Relaxed structures from a DFT study of one Co atom on free-standing pristine monolayer h-BN, at 4% biaxial tension

They can include metastable forms and reference structures, such as a clean host or a free molecule. Learned potentials proposed many of the starting structures, and made any amorphous part.

A slab (B36CoN36, net moment 1 μB), relaxed in r2SCAN+rVV10:
73
Lattice="15.5963 0 0 -7.7981 13.5068 0 0 0 14" pbc="T T F"
N 1.285 0.763 6.112
N 3.883 0.762 6.143
N 6.481 0.761 6.145
N 9.078 0.761 6.145
N 11.675 0.762 6.143
N 14.273 0.763 6.112
B -0.019 1.532 6.144
B 2.595 1.519 6.14
B 5.183 1.512 6.146
B 7.779 1.512 6.146
B 10.375 1.512 6.146
B 12.964 1.519 6.14
N -0.019 3.025 6.136
N 2.583 3.014 6.143
N 5.181 3.013 6.145
N 7.779 3.012 6.146
N 10.377 3.013 6.146
N 12.975 3.014 6.144
B -1.32 3.769 6.143
B 1.282 3.769 6.143
B 3.883 3.765 6.146
B 6.48 3.763 6.146
B 9.078 3.763 6.147
B 11.675 3.765 6.146
N -1.32 5.266 6.144
N 1.282 5.266 6.143
N 3.881 5.264 6.145
N 6.48 5.263 6.146
N 9.078 5.263 6.146
N 11.677 5.264 6.146
B -2.62 6.015 6.146
B -0.019 6.016 6.145
B 2.581 6.015 6.145
B 5.18 6.013 6.146
B 7.779 6.012 6.147
B 10.378 6.013 6.147
N -2.618 7.514 6.145
N -0.019 7.515 6.145
N 2.58 7.514 6.145
N 5.18 7.513 6.146
N 7.779 7.513 6.146
N 10.379 7.513 6.146
B -3.917 8.263 6.146
B -1.319 8.265 6.145
B 1.28 8.264 6.145
B 3.879 8.263 6.145
B 6.479 8.261 6.146
B 9.079 8.261 6.146
N -3.916 9.763 6.144
N -1.318 9.765 6.145
N 1.28 9.765 6.145
N 3.878 9.763 6.143
N 6.479 9.762 6.143
N 9.08 9.762 6.143
B -5.213 10.511 6.143
B -2.617 10.514 6.145
B -0.019 10.515 6.145
B 2.579 10.514 6.144
B 5.175 10.511 6.143
B 7.779 10.499 6.14
N -5.206 12.01 6.135
N -2.615 12.016 6.143
N -0.019 12.016 6.145
N 2.577 12.016 6.143
N 5.168 12.01 6.135
N 7.779 12.011 6.112
B -6.5 12.756 6.142
B -3.912 12.764 6.142
B -1.317 12.767 6.145
B 1.279 12.767 6.145
B 3.874 12.764 6.142
B 6.462 12.756 6.143
Co 15.576 0.014 7.888

A slab (B36CoN36, net moment 1 μB), relaxed in r2SCAN+rVV10:
73
Lattice="15.5963 0 0 -7.7981 13.5068 0 0 0 14" pbc="T T F"
N 1.281 0.735 6.112
N 3.892 0.734 6.134
N 6.483 0.74 6.142
N 9.079 0.74 6.144
N 11.675 0.74 6.142
N 14.266 0.734 6.135
B -0.037 1.48 6.143
B 2.598 1.48 6.143
B 5.186 1.488 6.142
B 7.781 1.491 6.144
B 10.377 1.491 6.144
B 12.972 1.488 6.142
N -0.024 2.994 6.113
N 2.585 2.994 6.112
N 5.183 2.992 6.142
N 7.78 2.992 6.145
N 10.377 2.992 6.145
N 12.975 2.992 6.142
B -1.333 3.75 6.14
B 3.894 3.75 6.14
B 6.483 3.743 6.145
B 9.079 3.743 6.145
B 11.674 3.743 6.145
B 1.28 3.762 6.143
N -1.321 5.245 6.143
N 3.882 5.245 6.142
N 6.481 5.243 6.145
N 9.079 5.243 6.145
N 11.677 5.243 6.145
N 1.28 5.256 6.135
B -2.622 5.995 6.145
B -0.02 5.999 6.142
B 2.581 5.999 6.142
B 5.183 5.995 6.145
B 7.78 5.993 6.146
B 10.377 5.993 6.146
N -2.619 7.494 6.145
N -0.02 7.497 6.142
N 2.581 7.497 6.142
N 5.181 7.494 6.144
N 7.779 7.493 6.145
N 10.378 7.493 6.145
B -3.919 8.244 6.145
B -1.32 8.245 6.144
B 1.281 8.246 6.144
B 3.881 8.245 6.144
B 6.48 8.244 6.145
B 9.079 8.243 6.146
N -3.918 9.743 6.145
N -1.319 9.745 6.144
N 1.281 9.745 6.144
N 3.88 9.745 6.144
N 6.479 9.744 6.144
N 9.079 9.743 6.145
B -5.217 10.491 6.145
B -2.618 10.493 6.144
B -0.019 10.495 6.144
B 2.58 10.495 6.144
B 5.179 10.493 6.144
B 7.778 10.491 6.145
N -5.217 11.993 6.142
N -2.616 11.993 6.142
N -0.018 11.995 6.144
N 2.58 11.995 6.143
N 5.178 11.993 6.142
N 7.778 11.993 6.142
B -6.518 12.73 6.14
B -3.913 12.742 6.142
B -1.317 12.745 6.144
B 1.281 12.746 6.144
B 3.878 12.745 6.143
B 6.474 12.742 6.142
Co 1.282 2.24 7.888

A slab (B36CoN36, net moment 1 μB), relaxed in r2SCAN+rVV10:
73
Lattice="15.5963 0 0 -7.7981 13.5068 0 0 0 14" pbc="T T F"
N 1.315 0.741 5.971
N 3.906 0.748 5.968
N 6.502 0.749 5.97
N 9.098 0.749 5.97
N 11.693 0.748 5.969
N 14.282 0.74 5.965
B -0.01 1.505 6.018
B 2.617 1.502 5.968
B 5.206 1.5 5.97
B 7.8 1.5 5.97
B 10.396 1.499 5.97
B 12.988 1.499 5.971
N 0 3.018 5.964
N 2.604 3.002 5.966
N 5.202 3.001 5.969
N 7.8 3 5.97
N 10.398 3 5.97
N 12.996 3.001 5.971
B -1.303 3.759 5.97
B 1.303 3.76 5.966
B 3.904 3.753 5.969
B 6.502 3.751 5.97
B 9.099 3.751 5.97
B 11.697 3.751 5.971
N -1.301 5.256 5.968
N 1.303 5.256 5.965
N 3.902 5.252 5.968
N 6.501 5.251 5.969
N 9.099 5.251 5.97
N 11.698 5.252 5.97
B -2.6 6.004 5.97
B 0.001 6.005 5.968
B 2.602 6.004 5.968
B 5.201 6.002 5.969
B 7.8 6.001 5.97
B 10.399 6.001 5.97
N -2.599 7.503 5.97
N 0.001 7.504 5.969
N 2.601 7.503 5.968
N 5.2 7.502 5.969
N 7.8 7.501 5.969
N 10.399 7.501 5.97
B -3.898 8.251 5.97
B -1.299 8.253 5.97
B 1.301 8.253 5.969
B 3.901 8.252 5.969
B 6.5 8.251 5.969
B 9.099 8.25 5.97
N -3.897 9.752 5.97
N -1.298 9.753 5.97
N 1.301 9.753 5.969
N 3.9 9.752 5.968
N 6.499 9.751 5.968
N 9.1 9.751 5.969
B -5.196 10.498 5.97
B -2.597 10.502 5.97
B 0.001 10.504 5.97
B 2.6 10.503 5.969
B 5.198 10.501 5.968
B 7.799 10.499 5.969
N -5.194 11.999 5.968
N -2.597 12.004 5.97
N 0.001 12.004 5.97
N 2.599 12.004 5.969
N 5.197 12 5.966
N 7.799 12 5.966
B -6.492 12.739 5.968
B 6.493 12.748 5.966
B -3.894 12.753 5.97
B -1.297 12.755 5.97
B 1.3 12.755 5.97
B 3.897 12.753 5.969
Co 0.459 1.255 8.036
